Crystal record: Sc2GeMoO8 (I-4)

This crystal was derived from La2GeMoO8 (I-4; itself a constructed crystal) by replacing La by Sc.

Method
Structure relaxed by HSE06 in our DFT code. Also run on that structure: mBJ (VASP). Relaxed separately: r2SCAN (our DFT code) and the machine-learned potential PET-MAD-S 1.6.

Computing times, on virtual CPUs of a shared AMD EPYC server
Method | k-points | One run
HSE06 (our DFT code) | 6×6×6 | 86 s on 4 CPUs
HSE06 (VASP) | 3×3×3 | not given
r2SCAN (our DFT code) | 6×6×6 | 60 s on 1 CPU
mBJ (VASP) | 6×6×6 | not given
mTASK (VASP) | 6×6×6 | not given
HSE03+SOC (our DFT code) | 3×3×3 | 2.3 min on 2 CPUs
PET-MAD-S 1.6 | n/a | under 1 s on 1 CPU
One run is the wall time to compute the 12-atom cell from scratch, at fixed geometry with those k-points, plus any analysis of its bands, orbitals and charges, which differs between methods. Semilocal runs correct the energies, forces and stresses of HSE06 (VASP) for a coarse k-mesh, and a single run's time leaves them out.

Structure
data_Sc2GeMoO8
_symmetry_space_group_name_H-M 'I-4'
_symmetry_Int_Tables_number 82
_cell_length_a 4.891
_cell_length_b 4.891
_cell_length_c 10.535
_cell_angle_alpha 90
_cell_angle_beta 90
_cell_angle_gamma 90
loop_
_atom_site_label
_atom_site_fract_x
_atom_site_fract_y
_atom_site_fract_z
O1 0.2337 0.1719 0.1674
O2 0.1837 0.2488 0.4122
Ge1 0 0 0.5
Mo1 0.5 0 0.25
Sc1 0 0 0
Sc2 0 0.5 0.25

Sc has 8 O at 2.15 to 2.29 Å; Ge has 4 O at 1.77 Å; Mo has 4 O at 1.78 Å.

Properties
Property | Method and value
Band gap (eV) | HSE06 gives 3.76, r2SCAN gives 2.57, mBJ gives 2.98
Formation energy (eV/atom) | HSE06 gives −2.621, r2SCAN gives −2.785
Volume per atom (Å³) | HSE06 gives 10.50, r2SCAN gives 10.54, PET-MAD-S 1.6 gives 10.58
Bulk modulus (GPa) | PET-MAD-S 1.6 gives 170
Harmonic-mean electron mass (m_e) | r2SCAN gives 2.376
Highest TO phonon at Γ (cm⁻¹) | PET-MAD-S 1.6 gives 843

In HSE06 the gap is indirect.

Stability
At 0 K, PBEsol in our DFT code finds it unstable, with imaginary vibration at the zone centre (down to 28i cm⁻¹).